Relaxed crystal structures

Zr3C2N (I4/mmm), relaxed in r2SCAN:
{"group": "I4/mmm", "cell": {"a": 3.302, "c": 14.015}, "sites": [["N", "2a", 0, 0, 0], ["C", "4e", 0, 0, 0.3349], ["Zr", "2b", 0, 0, 0.5], ["Zr", "4e", 0, 0, 0.1668]]}

ScHf2C3 (I4/mmm), relaxed in r2SCAN:
{"group": "I4/mmm", "cell": {"a": 3.287, "c": 13.917}, "sites": [["Sc", "2a", 0, 0, 0], ["Hf", "4e", 0, 0, 0.3345], ["C", "2b", 0, 0, 0.5], ["C", "4e", 0, 0, 0.1683]]}
